Relaxed crystal structures

Rb2SnTe3 (C2/m), relaxed in r2SCAN:
{"group": "C2/m", "cell": {"a": 15.442, "b": 7.829, "c": 10.903, "beta": 123.84}, "sites": [["Rb", "4i", 0.0936, 0, 0.3825], ["Rb", "4i", 0.3275, 0, 0.1838], ["Sn", "4i", 0.3729, 0, 0.8087], ["Te", "4g", 0, 0.2344, 0], ["Te", "4i", 0.1869, 0, 0.7783], ["Te", "4i", 0.3812, 0, 0.5675]]}

Cs2SiTe3 (C2/m), relaxed in r2SCAN:
{"group": "C2/m", "cell": {"a": 15.209, "b": 7.922, "c": 11.067, "beta": 123.88}, "sites": [["Cs", "4i", 0.0866, 0, 0.3656], ["Cs", "4i", 0.3027, 0, 0.178], ["Si", "4i", 0.3853, 0, 0.8199], ["Te", "4g", 0, 0.261, 0], ["Te", "4i", 0.2067, 0, 0.7736], ["Te", "4i", 0.3927, 0, 0.6033]]}

Cs2Te3 (Cmc21), relaxed in r2SCAN:
{"group": "Cmc2_1", "cell": {"a": 8.714, "b": 12.332, "c": 8.755}, "sites": [["Cs", "4a", 0, 0.417, 0.86], ["Cs", "4a", 0, 0.907, 0.1418], ["Te", "4a", 0, 0.2154, 0.1996], ["Te", "8b", 0.2475, 0.1658, 0.0093]]}

Rb2SiTe2S (C2/m), relaxed in r2SCAN:
{"group": "C2/m", "cell": {"a": 13.853, "b": 7.593, "c": 10.228, "beta": 123.38}, "sites": [["Rb", "4i", 0.0762, 0, 0.3792], ["Rb", "4i", 0.2975, 0, 0.1541], ["Si", "4i", 0.3716, 0, 0.8084], ["Te", "4g", 0, 0.2512, 0], ["S", "4i", 0.2093, 0, 0.7731], ["Te", "4i", 0.3888, 0, 0.5807]]}

CsGaTeSe (Immm), relaxed in r2SCAN:
{"group": "Immm", "cell": {"a": 7.92, "b": 12.341, "c": 6.385}, "sites": [["Cs", "4g", 0, 0.3043, 0], ["Ga", "4i", 0, 0, 0.2583], ["Te", "4e", 0.2574, 0, 0], ["Se", "4h", 0, 0.1516, 0.5]]}

CsAlTeSe (Immm), relaxed in r2SCAN:
{"group": "Immm", "cell": {"a": 7.978, "b": 12.398, "c": 6.229}, "sites": [["Cs", "4g", 0, 0.3115, 0], ["Al", "4i", 0, 0, 0.2585], ["Te", "4e", 0.2581, 0, 0], ["Se", "4h", 0, 0.1504, 0.5]]}

CsGaTeS (Immm), relaxed in r2SCAN:
{"group": "Immm", "cell": {"a": 7.885, "b": 12.124, "c": 6.223}, "sites": [["Cs", "4g", 0, 0.3038, 0], ["Ga", "4i", 0, 0, 0.2638], ["Te", "4e", 0.2589, 0, 0], ["S", "4h", 0, 0.1452, 0.5]]}

CsGaTe2 (Immm), relaxed in r2SCAN:
{"group": "Immm", "cell": {"a": 8.056, "b": 12.843, "c": 6.728}, "sites": [["Cs", "4g", 0, 0.3015, 0], ["Ga", "4i", 0, 0, 0.2474], ["Te", "4e", 0.252, 0, 0], ["Te", "4h", 0, 0.1578, 0.5]]}

Cs2Ga2Te3Se (Imm2), relaxed in r2SCAN:
{"group": "Imm2", "cell": {"a": 6.52, "b": 7.988, "c": 12.723}, "sites": [["Cs", "2a", 0, 0, 0.32], ["Cs", "2a", 0, 0, 0.7084], ["Ga", "4c", 0.2533, 0, 0.0003], ["Te", "4d", 0, 0.2553, -0.0028], ["Te", "2b", 0, 0.5, 0.6641], ["Se", "2b", 0, 0.5, 0.3567]]}
